Relaxed structures from a DFT study of the reaction O-H* + Ru(EtCp)(dmpd) → O-Ru(EtCp)* + Hdmpd (first ligand exchange; dmpd = 2,4-dimethylpentadienyl) on α-cristobalite SiO2(101) with 4.9 single silanols per nm²

They can include metastable forms and reference structures, such as a clean host or a free molecule. Learned potentials proposed many of the starting structures, and made any amorphous part.

A slab (C14H36O64RuSi32), relaxed in r2SCAN+rVV10 with the first 40 atoms held:
147
Lattice="12.8567 0 0 -2.0524 12.6918 0 0 0 27.5" pbc="T T F"
H 7.08 2.814 6
H 3.353 5.987 6
H -0.375 9.16 6
H 8.755 12.333 6
H 1.73 0.184 6.474
H 10.859 3.357 6.474
H 7.132 6.53 6.474
H 3.405 9.703 6.474
O 5.86 1.102 7.332
O 2.133 4.275 7.332
O 11.262 7.448 7.332
O 7.535 10.621 7.332
Si 6.589 2.542 7.355
Si 2.862 5.715 7.355
Si -0.866 8.888 7.355
Si 8.264 12.061 7.355
Si 2.254 0.295 7.843
O 9.267 0.518 7.773
Si 11.383 3.467 7.843
O 5.539 3.691 7.773
Si 7.656 6.64 7.843
O 1.812 6.864 7.773
Si 3.929 9.813 7.843
O 10.941 10.037 7.773
O 0 2.816 7.898
O 9.129 5.989 7.898
O 5.402 9.162 7.898
O 1.675 12.335 7.898
Si 5.232 0.017 8.345
O 2.383 1.84 8.29
Si 1.505 3.19 8.345
O 11.512 5.013 8.29
Si 10.634 6.363 8.345
O 7.785 8.186 8.29
Si 6.907 9.536 8.345
O 4.058 11.358 8.29
O 7.806 2.577 8.414
O 4.078 5.75 8.414
O 0.351 8.923 8.414
O 9.481 12.096 8.414
Si 10.778 11.242 8.838
Si 9.107 1.718 8.851
O 10.406 2.677 8.862
Si 5.376 4.891 8.856
O 6.68 5.845 8.864
Si 1.651 8.066 8.854
O 2.953 9.02 8.864
O -0.773 12.191 8.865
O 5.27 0.63 9.836
O 1.548 3.837 9.82
O 10.637 6.986 9.839
O 6.929 10.162 9.831
O 8.936 1.123 10.341
O 10.543 10.669 10.323
O 5.173 4.321 10.355
O 1.455 7.51 10.361
O 0.085 2.161 11.205
O 5.461 8.491 11.232
Si 4.624 0.389 11.292
Si 0.877 3.572 11.255
O 9.18 5.355 11.293
Si 9.984 6.758 11.297
Si 6.252 9.906 11.27
O 1.756 11.682 11.283
O 3.61 1.609 11.601
O -0.146 4.774 11.593
O 5.243 11.116 11.612
O 9.004 7.984 11.664
Si 11.066 10.884 11.83
Si 9.412 1.346 11.874
Si 5.654 4.511 11.892
Si 1.924 7.71 11.899
O -0.341 10.202 12.005
O 10.89 0.743 12.129
O 7.121 3.885 12.111
O 3.393 7.096 12.141
O 9.524 2.917 12.221
O -1.622 12.443 12.22
Si 12.438 1.12 12.347
O 5.767 6.076 12.28
O 2.017 9.265 12.325
O 5.779 0.396 12.422
O 2.024 3.572 12.395
Si 8.66 4.271 12.389
O 11.161 6.745 12.414
Si 4.944 7.459 12.377
O 7.395 9.894 12.413
Si 1.174 10.644 12.382
Si -0.37 5.882 12.749
O 8.364 0.57 12.821
Si 3.353 2.714 12.753
O 0.881 6.902 12.843
Si 8.766 9.132 12.786
O 10.007 10.165 12.81
Si 5.061 12.235 12.779
O 4.604 3.733 12.85
O -0.171 1.804 13.811
O 5.151 8.157 13.837
O 1.277 11.404 13.808
O 8.818 4.868 13.888
H -0.801 8.761 14.014
H 0.75 1.792 14.114
O 3 1.965 14.158
H -0.418 4.207 14.232
H 9.716 5.004 14.212
O -0.652 5.142 14.175
H 6.029 8.084 14.231
H 4.906 10.56 14.238
O 4.904 11.524 14.224
H 3.345 1.069 14.266
O 8.519 8.512 14.265
H 1.117 10.887 14.63
H 2.271 8.187 14.777
H 9.29 8.33 14.812
C -1.051 8.948 15.046
H -1.429 11.151 15.074
H 2.968 9.725 15.424
C 2.317 8.882 15.608
C -1.37 10.216 15.61
H -0.916 6.912 15.967
H 1.832 6.317 16.102
C -1.112 7.969 16.086
H 2.55 11.284 16.312
Ru 0.456 9.453 16.587
C 2.233 8.268 16.891
C 1.664 11.232 16.932
C 2.235 6.768 17.01
C 11.23 10.023 17.004
H 1.155 12.19 17.028
H 3.26 6.405 17.125
C 11.392 8.632 17.307
H 10.94 10.79 17.707
H 1.651 6.421 17.865
H 9.431 6.78 17.901
C 1.995 9.041 18.068
C 1.63 10.422 18.108
C 11.103 7.968 18.615
H 8.962 8.336 18.584
H -1.081 7.117 18.747
C 9.649 7.496 18.695
H 1.837 8.479 18.985
H 0.331 11.735 19.199
H 11.312 8.667 19.43
C 1.076 10.964 19.397
H 9.445 7.013 19.652
H 0.621 10.185 20.011
H 1.878 11.429 19.979

A slab (C14H36O64RuSi32), relaxed in r2SCAN+rVV10 with the first 40 atoms held:
147
Lattice="12.8567 0 0 -2.0524 12.6918 0 0 0 27.5" pbc="T T F"
H 7.08 2.814 6
H 3.353 5.987 6
H -0.375 9.16 6
H 8.755 12.333 6
H 1.73 0.184 6.474
H 10.859 3.357 6.474
H 7.132 6.53 6.474
H 3.405 9.703 6.474
O 5.86 1.102 7.332
O 2.133 4.275 7.332
O 11.262 7.448 7.332
O 7.535 10.621 7.332
Si 6.589 2.542 7.355
Si 2.862 5.715 7.355
Si -0.866 8.888 7.355
Si 8.264 12.061 7.355
Si 2.254 0.295 7.843
O 9.267 0.518 7.773
Si 11.383 3.467 7.843
O 5.539 3.691 7.773
Si 7.656 6.64 7.843
O 1.812 6.864 7.773
Si 3.929 9.813 7.843
O 10.941 10.037 7.773
O 0 2.816 7.898
O 9.129 5.989 7.898
O 5.402 9.162 7.898
O 1.675 12.335 7.898
Si 5.232 0.017 8.345
O 2.383 1.84 8.29
Si 1.505 3.19 8.345
O 11.512 5.013 8.29
Si 10.634 6.363 8.345
O 7.785 8.186 8.29
Si 6.907 9.536 8.345
O 4.058 11.358 8.29
O 7.806 2.577 8.414
O 4.078 5.75 8.414
O 0.351 8.923 8.414
O 9.481 12.096 8.414
Si 10.778 11.241 8.84
Si 9.106 1.719 8.851
O 10.406 2.677 8.864
Si 5.373 4.891 8.851
O 6.681 5.84 8.866
Si 1.653 8.067 8.853
O 2.954 9.022 8.863
O -0.773 12.191 8.865
O 5.286 0.636 9.832
O 1.538 3.832 9.824
O 10.647 6.964 9.848
O 6.938 10.168 9.828
O 8.926 1.14 10.347
O 5.134 4.316 10.343
O 10.542 10.665 10.326
O 1.477 7.513 10.361
O 0.098 2.154 11.228
O 5.529 8.452 11.226
O 1.763 11.676 11.246
Si 4.636 0.378 11.282
Si 0.89 3.566 11.272
O 9.208 5.34 11.332
Si 10.028 6.737 11.321
Si 6.281 9.888 11.27
O 3.621 1.592 11.599
O -0.125 4.768 11.632
O 5.244 11.072 11.624
O 9.039 7.961 11.679
Si 11.078 10.87 11.833
Si 9.408 1.326 11.881
Si 5.651 4.478 11.867
Si 1.962 7.726 11.893
O 7.119 3.823 12.008
O -0.323 10.194 11.988
O 10.89 0.726 12.106
O 3.432 7.109 12.133
O -1.621 12.429 12.227
O 9.504 2.887 12.294
O 5.789 6.034 12.281
O 2.055 9.283 12.311
O 5.788 0.368 12.415
Si 12.435 1.104 12.353
O 2.053 3.558 12.394
Si 8.635 4.246 12.372
O 11.205 6.726 12.431
Si 4.99 7.434 12.373
O 7.433 9.9 12.403
Si 1.189 10.648 12.358
O 8.37 0.529 12.823
Si 3.369 2.689 12.759
Si -0.309 5.891 12.787
O 0.922 6.936 12.843
Si 8.787 9.114 12.789
O 10.036 10.137 12.822
Si 5.062 12.2 12.78
O 4.631 3.699 12.855
O -0.224 1.77 13.829
O 8.768 4.928 13.843
O 5.214 8.129 13.832
O 1.286 11.43 13.773
H -0.75 8.767 14.045
H 0.69 1.832 14.139
H 3.315 1.008 14.225
O 3.032 1.932 14.161
H 6.112 8.102 14.187
O 4.897 11.502 14.231
H -0.662 4.271 14.275
O -0.412 5.201 14.251
O 8.487 8.495 14.26
H 4.911 10.539 14.255
H 8.523 4.401 14.606
H 1.143 10.923 14.607
H 9.211 8.064 14.725
H 2.346 8.241 14.785
C -0.986 8.967 15.079
H -1.412 11.161 15.076
H 3.021 9.813 15.374
C 2.392 8.962 15.593
C -1.324 10.236 15.626
H -0.785 6.952 16.027
C -1.003 8.006 16.135
H 1.943 6.404 16.183
H 2.6 11.39 16.23
Ru 0.538 9.532 16.584
C 2.339 8.387 16.896
C 1.721 11.342 16.861
H 1.199 12.294 16.935
C -1.55 10.063 17.027
H 3.406 6.551 17.149
C 2.37 6.892 17.06
C -1.348 8.681 17.351
H 11.013 10.836 17.722
H 1.825 6.562 17.947
H 9.6 6.802 18.026
C 2.105 9.191 18.053
C 1.715 10.566 18.06
C 11.262 8.037 18.677
H 9.115 8.364 18.682
H -0.903 7.2 18.808
C 9.82 7.54 18.8
H 1.969 8.653 18.988
H 0.402 11.883 19.128
C 1.167 11.135 19.34
H -1.38 8.754 19.474
H 9.645 7.076 19.772
H 1.965 11.636 19.897
H 0.737 10.366 19.983

A slab (C14H36O64RuSi32), relaxed in r2SCAN+rVV10 with the first 40 atoms held:
147
Lattice="12.8567 0 0 -2.0524 12.6918 0 0 0 27.5" pbc="T T F"
H 7.08 2.814 6
H 3.353 5.987 6
H -0.375 9.16 6
H 8.755 12.333 6
H 1.73 0.184 6.474
H 10.859 3.357 6.474
H 7.132 6.53 6.474
H 3.405 9.703 6.474
O 5.86 1.102 7.332
O 2.133 4.275 7.332
O 11.262 7.448 7.332
O 7.535 10.621 7.332
Si 6.589 2.542 7.355
Si 2.862 5.715 7.355
Si -0.866 8.888 7.355
Si 8.264 12.061 7.355
Si 2.254 0.295 7.843
O 9.267 0.518 7.773
Si 11.383 3.467 7.843
O 5.539 3.691 7.773
Si 7.656 6.64 7.843
O 1.812 6.864 7.773
Si 3.929 9.813 7.843
O 10.941 10.037 7.773
O 0 2.816 7.898
O 9.129 5.989 7.898
O 5.402 9.162 7.898
O 1.675 12.335 7.898
Si 5.232 0.017 8.345
O 2.383 1.84 8.29
Si 1.505 3.19 8.345
O 11.512 5.013 8.29
Si 10.634 6.363 8.345
O 7.785 8.186 8.29
Si 6.907 9.536 8.345
O 4.058 11.358 8.29
O 7.806 2.577 8.414
O 4.078 5.75 8.414
O 0.351 8.923 8.414
O 9.481 12.096 8.414
Si 10.777 11.239 8.85
Si 9.106 1.721 8.852
O 10.409 2.675 8.863
Si 5.377 4.892 8.855
O 6.68 5.847 8.863
Si 1.648 8.066 8.852
O 2.954 9.017 8.865
O -0.773 12.188 8.866
O 5.273 0.633 9.832
O 1.546 3.83 9.824
O 10.67 7.004 9.823
O 6.912 10.157 9.837
O 10.546 10.676 10.347
O 8.919 1.159 10.354
O 5.188 4.318 10.355
O 1.425 7.508 10.351
O 0.135 2.098 11.192
O 9.205 5.323 11.207
Si 4.626 0.361 11.279
Si 0.885 3.534 11.259
Si 10.002 6.733 11.259
O 5.498 8.499 11.304
Si 6.278 9.919 11.302
O 1.81 11.623 11.262
O 3.586 1.559 11.593
O -0.172 4.702 11.609
O 8.989 7.937 11.61
O 5.275 11.131 11.665
Si 9.414 1.367 11.882
Si 5.661 4.509 11.894
Si 1.917 7.658 11.885
Si 11.066 10.844 11.868
O -0.321 10.208 12.022
O 10.889 0.75 12.098
O 7.142 3.91 12.124
O 3.394 7.045 12.054
Si 12.435 1.104 12.35
O 9.535 2.932 12.273
O 5.764 6.068 12.297
O -1.66 12.4 12.298
O 5.778 0.401 12.409
O 2.037 3.543 12.396
Si 8.684 4.301 12.36
O 11.163 6.721 12.386
Si 4.917 7.442 12.394
O 2.01 9.204 12.355
O 7.461 9.919 12.408
Si 1.205 10.609 12.375
Si 3.363 2.679 12.742
Si -0.387 5.837 12.746
O 8.381 0.592 12.844
O 4.622 3.69 12.83
O 0.9 6.81 12.816
Si 8.777 9.053 12.765
O 10.045 10.058 12.848
Si 5.07 12.274 12.804
O -0.215 1.839 13.794
O 8.898 5.026 13.809
O 1.384 11.395 13.784
O 4.978 8.081 13.883
H 3.359 1.002 14.195
H 0.675 1.787 14.169
O 3.047 1.917 14.15
H 9.8 4.987 14.158
O -0.735 5.112 14.165
H 8.637 7.365 14.218
O 8.523 8.324 14.197
H 5.833 8.354 14.232
H -0.45 4.194 14.256
O 4.936 11.642 14.287
H -0.909 8.705 14.447
H 4.15 11.116 14.462
H 1.021 10.98 14.607
H 0.879 8.564 14.709
H -1.154 12.125 14.673
C -0.089 8.719 15.163
H 2.314 9.37 15.544
C -1.15 11.943 15.736
H 10.387 7.876 16.032
H 9.953 10.577 16.019
H 11.261 6.395 16.423
C -0.386 8.152 16.437
C 2.058 9.934 16.434
H 2.645 0.455 16.462
C 10.776 11.125 16.453
H 2.746 10.754 16.632
C 11.161 7.455 16.676
Ru -0.082 10.273 16.672
C -0.235 12.488 16.684
C 0.485 8.356 17.549
C 1.586 9.264 17.606
H 10.833 7.535 17.714
C -1.729 11.179 17.836
C -0.587 12.027 17.988
H 0.132 7.977 18.505
H 10.612 10.677 18.642
C 2.163 9.586 18.956
H 2.519 10.617 18.985
H 1.491 1.843 19.141
H 1.107 12.654 19.103
H 3.025 8.941 19.154
C 0.046 12.453 19.271
C 1.425 1.012 19.844
H 1.441 9.442 19.761
H 0.367 0.826 20.041
H -0.01 11.638 19.997
H 1.897 1.317 20.779

A slab (C14H36O64RuSi32), relaxed in r2SCAN+rVV10 with the first 40 atoms held:
147
Lattice="12.8567 0 0 -2.0524 12.6918 0 0 0 27.5" pbc="T T F"
H 7.08 2.814 6
H 3.353 5.987 6
H -0.375 9.16 6
H 8.755 12.333 6
H 1.73 0.184 6.474
H 10.859 3.357 6.474
H 7.132 6.53 6.474
H 3.405 9.703 6.474
O 5.86 1.102 7.332
O 2.133 4.275 7.332
O 11.262 7.448 7.332
O 7.535 10.621 7.332
Si 6.589 2.542 7.355
Si 2.862 5.715 7.355
Si -0.866 8.888 7.355
Si 8.264 12.061 7.355
Si 2.254 0.294 7.843
O 9.266 0.518 7.774
Si 11.383 3.467 7.843
O 5.539 3.691 7.774
Si 7.656 6.64 7.843
O 1.812 6.864 7.774
Si 3.929 9.813 7.843
O 10.942 10.037 7.774
O 0 2.816 7.898
O 9.129 5.989 7.898
O 5.402 9.162 7.898
O 1.675 12.335 7.898
Si 5.232 0.017 8.345
O 2.383 1.84 8.29
Si 1.505 3.19 8.345
O 11.512 5.013 8.29
Si 10.634 6.363 8.345
O 7.785 8.186 8.29
Si 6.907 9.536 8.345
O 4.058 11.358 8.29
O 7.806 2.577 8.414
O 4.078 5.75 8.414
O 0.351 8.923 8.414
O 9.48 12.096 8.414
Si 9.101 1.72 8.848
O 10.41 2.669 8.866
Si 5.379 4.893 8.851
O 6.68 5.85 8.863
Si 1.648 8.065 8.853
O 2.954 9.016 8.865
Si 10.779 11.24 8.851
O -0.773 12.191 8.866
O 5.271 0.646 9.827
O 1.546 3.796 9.842
O 10.682 7.006 9.822
O 6.917 10.163 9.835
O 8.864 1.155 10.341
O 5.205 4.315 10.347
O 1.429 7.494 10.348
O 10.567 10.688 10.356
O 9.274 5.278 11.199
Si 4.635 0.376 11.28
O 0.131 2.108 11.273
Si 0.917 3.525 11.3
Si 10.028 6.709 11.259
O 5.497 8.498 11.284
Si 6.281 9.913 11.296
O 1.823 11.635 11.253
O 3.604 1.57 11.623
O -0.121 4.716 11.638
O 8.979 7.884 11.61
O 5.28 11.119 11.673
Si 9.409 1.327 11.853
Si 5.701 4.517 11.876
Si 1.938 7.658 11.877
Si 11.075 10.837 11.883
O 10.874 0.665 11.966
O 3.41 7.028 12.042
O -0.301 10.228 12.049
O 7.181 3.909 12.098
O 9.562 2.883 12.269
Si 8.729 4.264 12.348
O 5.808 6.079 12.267
O 2.045 9.21 12.312
O 5.798 0.408 12.4
Si 12.383 1.075 12.361
O 2.073 3.536 12.431
O 11.186 6.726 12.389
Si 4.934 7.435 12.376
O 7.47 9.896 12.398
Si 1.239 10.611 12.366
O -1.693 12.38 12.37
Si 8.775 9.014 12.749
Si 3.415 2.695 12.778
O 4.666 3.72 12.82
Si -0.356 5.856 12.762
O 0.917 6.847 12.837
O 10.057 10.002 12.829
Si 5.074 12.265 12.807
O 8.402 0.561 12.851
O 12.473 1.833 13.801
O 8.942 4.987 13.799
O 1.474 11.366 13.784
O 4.994 8.068 13.868
H 9.846 4.958 14.141
O 3.22 1.978 14.22
O -0.709 5.145 14.187
H 8.618 7.34 14.211
O 8.513 8.3 14.189
H 5.846 8.355 14.209
H 3.616 1.103 14.302
H -0.357 4.255 14.313
O 4.911 11.64 14.291
H -0.801 8.792 14.431
H 4.081 11.184 14.464
H -0.19 1.295 14.577
H 1.007 11.035 14.587
H 1.542 0.018 14.681
H 0.948 8.763 14.897
H 10.194 11.077 14.976
C -0.072 8.905 15.231
C -0.934 12.368 15.612
C 10.768 11.527 15.774
H 10.357 7.977 15.886
H 2.229 9.682 15.878
H 11.284 6.559 16.362
C -0.49 8.388 16.497
C 11.088 7.607 16.607
Ru -0.315 10.546 16.62
C 1.84 10.295 16.683
C 1.569 0.025 16.927
H 2.457 11.166 16.894
H 9.098 9.79 17.082
H 2.416 0.655 17.154
C 10.5 11.374 17.166
H 10.652 7.654 17.606
C 0.216 8.707 17.692
C 9.342 10.625 17.745
H 8.465 11.283 17.726
C 1.245 9.687 17.83
C -1.355 12.107 17.871
H -0.236 8.359 18.617
H -1.264 12.181 18.945
H 10.462 9.501 19.218
C 9.569 10.126 19.166
C 1.597 10.153 19.216
H 1.873 11.208 19.204
H 8.717 9.54 19.512
H 2.461 9.595 19.591
H 0.773 10.015 19.918
H 9.702 10.955 19.863

A slab (H16O64Si32), relaxed in r2SCAN+rVV10 with the first 40 atoms held:
112
Lattice="12.8567 0 0 -2.0524 12.6918 0 0 0 27.5" pbc="T T F"
H 7.08 2.814 6
H 3.353 5.987 6
H -0.375 9.16 6
H 8.755 12.333 6
H 1.73 0.184 6.474
H 10.859 3.357 6.474
H 7.132 6.53 6.474
H 3.405 9.703 6.474
O 5.86 1.102 7.332
O 2.133 4.275 7.332
O 11.262 7.448 7.332
O 7.535 10.621 7.332
Si 6.589 2.542 7.355
Si 2.862 5.715 7.355
Si -0.866 8.888 7.355
Si 8.264 12.061 7.355
Si 2.254 0.294 7.843
O 9.266 0.518 7.774
Si 11.383 3.467 7.843
O 5.539 3.691 7.774
Si 7.656 6.64 7.843
O 1.812 6.864 7.774
Si 3.929 9.813 7.843
O 10.942 10.037 7.774
O 0 2.816 7.898
O 9.129 5.989 7.898
O 5.402 9.162 7.898
O 1.675 12.335 7.898
Si 5.232 0.017 8.345
O 2.383 1.84 8.29
Si 1.505 3.19 8.345
O 11.512 5.013 8.29
Si 10.634 6.363 8.345
O 7.785 8.186 8.29
Si 6.907 9.536 8.345
O 4.058 11.358 8.29
O 7.806 2.577 8.414
O 4.078 5.75 8.414
O 0.351 8.923 8.414
O 9.48 12.096 8.414
Si 9.102 1.719 8.846
Si 10.776 11.239 8.847
O 10.409 2.669 8.866
Si 5.379 4.893 8.855
O 6.681 5.849 8.863
Si 1.649 8.066 8.853
O 2.953 9.02 8.865
O -0.772 12.189 8.867
O 5.268 0.633 9.836
O 1.555 3.805 9.836
O 10.654 7.001 9.827
O 6.949 10.173 9.824
O 8.877 1.127 10.329
O 10.546 10.675 10.341
O 5.198 4.33 10.357
O 1.44 7.513 10.358
O 5.52 8.492 11.248
Si 4.656 0.388 11.304
O 0.155 2.128 11.285
Si 0.94 3.545 11.302
O 9.286 5.3 11.272
Si 10.035 6.734 11.292
Si 6.323 9.897 11.279
O 1.824 11.659 11.312
O -0.089 4.739 11.644
O 5.295 11.09 11.642
O 3.63 1.58 11.653
O 9.005 7.917 11.667
Si 9.434 1.313 11.834
Si 5.717 4.518 11.882
Si 1.966 7.666 11.881
Si 11.089 10.832 11.854
O 10.901 0.647 11.959
O 3.445 7.048 12.025
O -0.293 10.184 11.963
O 7.188 3.883 12.065
O 9.576 2.867 12.231
Si 12.415 1.06 12.336
O 5.828 6.077 12.294
O 2.07 9.219 12.341
O -1.634 12.383 12.304
O 5.839 0.402 12.407
O 2.103 3.552 12.423
Si 8.73 4.241 12.372
O 11.229 6.753 12.383
Si 4.976 7.442 12.361
O 7.489 9.904 12.393
Si 1.217 10.591 12.355
O 8.428 0.539 12.836
Si 3.44 2.713 12.802
O 4.685 3.739 12.845
Si -0.328 5.878 12.77
Si 8.811 9.061 12.804
O 10.09 10.05 12.846
Si 5.107 12.232 12.764
O 0.953 6.864 12.853
O 12.525 1.79 13.792
O 5.197 8.057 13.849
O 1.302 11.326 13.815
O 8.864 4.852 13.866
H 4.989 8.985 14.011
H 9.75 5.055 14.19
O -0.674 5.184 14.2
O 4.922 11.425 14.168
H 3.144 1.065 14.256
O 3.301 2.015 14.256
O 8.663 8.445 14.289
H -0.284 4.32 14.365
H 7.886 7.904 14.461
H 12.296 1.277 14.57
H 1.112 10.785 14.585
H 4.672 11.923 14.949

A slab (C7H24O64RuSi32), relaxed in r2SCAN+rVV10 with the first 40 atoms held:
128
Lattice="12.8567 0 0 -2.0524 12.6918 0 0 0 27.5" pbc="T T F"
H 7.08 2.814 6
H 3.353 5.987 6
H -0.375 9.16 6
H 8.755 12.333 6
H 1.73 0.184 6.474
H 10.859 3.357 6.474
H 7.132 6.53 6.474
H 3.405 9.703 6.474
O 5.86 1.102 7.332
O 2.133 4.275 7.332
O 11.262 7.448 7.332
O 7.535 10.621 7.332
Si 6.589 2.542 7.355
Si 2.862 5.715 7.355
Si -0.866 8.888 7.355
Si 8.264 12.061 7.355
Si 2.254 0.295 7.843
O 9.267 0.518 7.773
Si 11.383 3.467 7.843
O 5.539 3.691 7.773
Si 7.656 6.64 7.843
O 1.812 6.864 7.773
Si 3.929 9.813 7.843
O 10.941 10.037 7.773
O 0 2.816 7.898
O 9.129 5.989 7.898
O 5.402 9.162 7.898
O 1.675 12.335 7.898
Si 5.232 0.017 8.345
O 2.383 1.84 8.29
Si 1.505 3.19 8.345
O 11.512 5.013 8.29
Si 10.634 6.363 8.345
O 7.785 8.186 8.29
Si 6.907 9.536 8.345
O 4.058 11.358 8.29
O 7.806 2.577 8.414
O 4.078 5.75 8.414
O 0.351 8.923 8.414
O 9.481 12.096 8.414
Si 9.105 1.72 8.853
O 10.406 2.676 8.864
Si 5.377 4.889 8.853
O 6.679 5.847 8.865
Si 1.652 8.067 8.857
O 2.957 9.018 8.862
Si 10.78 11.238 8.852
O -0.778 12.196 8.862
O 5.281 0.701 9.795
O 1.517 3.817 9.834
O 10.65 7 9.827
O 6.899 10.17 9.832
O 5.179 4.299 10.345
O 10.578 10.662 10.348
O 8.921 1.148 10.357
O 1.476 7.514 10.367
O 1.71 11.704 11.075
Si 4.537 0.426 11.193
O 9.153 5.368 11.244
O -0.003 2.22 11.27
Si 0.841 3.604 11.279
Si 9.96 6.774 11.261
O 5.461 8.525 11.296
Si 6.24 9.944 11.284
O 3.517 1.639 11.495
O -0.127 4.857 11.604
O 8.956 7.999 11.583
O 5.22 11.15 11.633
Si 9.37 1.377 11.897
Si 5.618 4.504 11.891
Si 1.913 7.785 11.908
Si 11.068 10.892 11.878
O -0.315 10.305 12.12
O 10.829 0.766 12.196
O 7.101 3.927 12.16
O 3.367 7.157 12.224
O -1.699 12.466 12.23
O 5.698 0.474 12.327
O 9.479 2.946 12.261
O 5.71 6.072 12.253
O 2.037 9.351 12.253
Si 1.232 10.766 12.337
Si 12.383 1.146 12.397
O 1.987 3.574 12.423
Si 8.644 4.322 12.381
O 11.108 6.787 12.402
Si 4.932 7.474 12.421
O 7.416 9.988 12.399
Si 3.311 2.682 12.719
Si -0.394 5.971 12.749
Si 8.74 9.118 12.736
Si 4.954 12.328 12.708
O 8.296 0.598 12.836
O 4.572 3.695 12.826
O 10.015 10.107 12.834
O 0.835 7.016 12.85
O 1.575 11.605 13.644
O 8.882 5.006 13.844
O -0.21 1.787 13.873
O 5.221 8.092 13.9
H 3.275 0.893 14.046
O 3.021 1.836 14.078
H 0.705 1.725 14.183
H 9.79 4.965 14.173
O -0.722 5.243 14.172
H 6.152 8.113 14.165
O 8.393 8.384 14.152
O 4.58 11.661 14.181
H -0.306 4.392 14.342
H 8.756 7.502 14.291
H 5.265 11.131 14.602
H -0.467 11.672 15.049
Ru 2.685 10.793 15.172
H 3.111 8.014 15.4
H 0.573 8.945 15.459
C 2.762 8.868 15.962
C 1.411 9.37 15.993
H -1.317 10.417 15.953
C -0.87 11.41 16.03
H -1.668 12.111 16.278
C 3.58 9.71 16.783
C 1.396 10.562 16.789
H 4.637 9.583 16.969
C 0.231 11.449 17.085
H 0.601 12.473 17.201
C 2.752 10.765 17.264
H 3.075 11.601 17.87
H -0.181 11.164 18.063

A slab (C7H24O64RuSi32), relaxed in r2SCAN+rVV10 with the first 40 atoms held:
128
Lattice="12.8567 0 0 -2.0524 12.6918 0 0 0 27.5" pbc="T T F"
H 7.08 2.814 6
H 3.353 5.987 6
H -0.375 9.16 6
H 8.755 12.333 6
H 1.73 0.184 6.474
H 10.859 3.357 6.474
H 7.132 6.53 6.474
H 3.405 9.703 6.474
O 5.86 1.102 7.332
O 2.133 4.275 7.332
O 11.262 7.448 7.332
O 7.535 10.621 7.332
Si 6.589 2.542 7.355
Si 2.862 5.715 7.355
Si -0.866 8.888 7.355
Si 8.264 12.061 7.355
Si 2.254 0.295 7.843
O 9.267 0.518 7.773
Si 11.383 3.467 7.843
O 5.539 3.691 7.773
Si 7.656 6.64 7.843
O 1.812 6.864 7.773
Si 3.929 9.813 7.843
O 10.941 10.037 7.773
O 0 2.816 7.898
O 9.129 5.989 7.898
O 5.402 9.162 7.898
O 1.675 12.335 7.898
Si 5.232 0.017 8.345
O 2.383 1.84 8.29
Si 1.505 3.19 8.345
O 11.512 5.013 8.29
Si 10.634 6.363 8.345
O 7.785 8.186 8.29
Si 6.907 9.536 8.345
O 4.058 11.358 8.29
O 7.806 2.577 8.414
O 4.078 5.75 8.414
O 0.351 8.923 8.414
O 9.481 12.096 8.414
Si 9.105 1.72 8.852
O 10.406 2.676 8.864
Si 5.376 4.889 8.854
O 6.678 5.847 8.864
Si 1.652 8.067 8.858
O 2.957 9.019 8.861
Si 10.78 11.238 8.852
O -0.778 12.196 8.862
O 5.28 0.691 9.8
O 1.517 3.82 9.832
O 10.648 7.001 9.826
O 6.9 10.171 9.831
O 5.18 4.297 10.345
O 10.578 10.661 10.348
O 8.922 1.149 10.356
O 1.478 7.518 10.37
O 1.695 11.713 11.105
Si 4.532 0.43 11.199
O 9.142 5.379 11.245
O -0.008 2.227 11.264
Si 0.838 3.61 11.276
Si 9.955 6.782 11.26
O 5.448 8.537 11.294
Si 6.233 9.952 11.28
O 3.52 1.653 11.486
O -0.129 4.864 11.599
O 8.954 8.01 11.579
O 5.218 11.165 11.619
Si 9.368 1.385 11.895
Si 5.614 4.51 11.89
Si 1.908 7.792 11.913
Si 11.062 10.897 11.878
O -0.325 10.306 12.132
O 10.826 0.775 12.201
O 7.096 3.933 12.167
O 5.706 6.081 12.241
O 3.363 7.165 12.235
O -1.704 12.472 12.222
O 5.689 0.477 12.337
O 9.477 2.955 12.252
O 2.029 9.357 12.261
Si 12.381 1.153 12.393
O 1.982 3.578 12.423
Si 8.64 4.329 12.381
O 11.102 6.791 12.401
Si 4.929 7.481 12.42
O 7.405 9.993 12.399
Si 1.219 10.77 12.365
Si 3.308 2.688 12.715
Si -0.4 5.975 12.747
Si 8.732 9.127 12.733
Si 4.953 12.334 12.703
O 8.291 0.61 12.833
O 4.566 3.707 12.828
O 10.002 10.12 12.834
O 0.829 7.02 12.851
O 1.554 11.588 13.687
O 8.883 5.009 13.845
O -0.205 1.794 13.868
O 5.231 8.093 13.898
H 3.261 0.885 14.031
O 3.021 1.832 14.068
O 8.382 8.389 14.147
H 0.714 1.745 14.168
H 9.793 4.971 14.169
O -0.729 5.243 14.167
H 6.165 8.115 14.153
O 4.594 11.653 14.171
H -0.315 4.39 14.335
H 8.757 7.513 14.293
H 5.286 11.122 14.58
Ru 2.725 10.74 15.164
H 2.97 7.931 15.252
H 0.514 9.036 15.578
C 2.732 8.783 15.871
C 1.43 9.373 16.043
H -0.32 11.398 16.535
H 3.417 0.601 16.569
C 3.676 9.534 16.646
H 4.733 9.328 16.727
C 1.57 10.529 16.88
C 2.972 10.619 17.245
C 0.469 11.452 17.29
C 2.962 0.207 17.48
H 2.11 0.839 17.73
H 3.413 11.399 17.847
H 0.029 11.075 18.222
H 3.69 0.3 18.288
